Relaxed surfaces of Y2IrO6 (P21/c)

Miller indices refer to the conventional cell with roughly a = 5.4 Å, b = 5.8 Å, c = 9.0 Å, beta = 120.2°. A slab's termination, or an adsorbate's site, needn't be the most stable one. Unless it was free, the lattice is the bulk crystal's, which may come from another functional.

A (011) slab (6 Ir, 36 O and 12 Y atoms), relaxed in r2SCAN+rVV10:
54
Lattice="5.236 0 0 -0.6007 9.4504 0 0 0 27.7825" pbc="T T F"
O 1.372 7.9 7.742
O 0.756 4.799 7.901
Y 0.339 0.022 8.011
O 0.93 2.084 8.344
O 3.621 3.362 8.337
O 3.502 0.517 8.404
Y 2.707 5.337 8.844
O 3.922 7.451 8.771
Ir 0.065 3.604 9.141
Ir 2.287 8.361 9.315
O 0.686 9.275 9.924
Y 2.652 1.873 10.062
O 4.507 5.08 10.237
O 1.758 6.77 10.233
O 1.671 3.9 10.278
O 4.722 2.432 10.591
Y -0.345 7.228 10.912
O 3.157 9.004 10.919
O 2.13 1.922 12.274
Y 0.331 3.669 12.254
O 0.598 8.517 12.532
O 0.779 5.871 12.893
O 3.596 7.055 12.904
O 3.499 4.189 12.996
Y 2.657 9.121 13.192
O 4.554 1.693 13.423
Ir 2.918 2.598 13.891
Ir 0 7.323 13.891
O 1.282 3.503 14.359
Y 2.579 5.525 14.591
O 2.337 1.007 14.786
O 1.64 7.592 14.879
O 4.457 8.776 14.89
O 4.638 6.13 15.25
Y 0.27 1.527 15.529
O 3.706 3.274 15.509
O 2.079 5.643 16.864
Y 0.345 7.419 16.871
O 1.115 2.764 17.192
O 1.329 0.116 17.545
O 4.166 1.296 17.505
O 3.478 7.876 17.549
Y 3.184 3.323 17.72
O 4.55 5.371 17.858
Ir 2.949 6.286 18.468
Ir 0.536 1.592 18.641
Y 2.529 9.31 18.938
O 1.314 7.195 19.011
O 2.215 1.834 19.445
O 4.906 3.112 19.439
O 2.335 4.679 19.378
Y 0.262 5.174 19.771
O 5.08 0.397 19.881
O 3.864 6.747 20.04
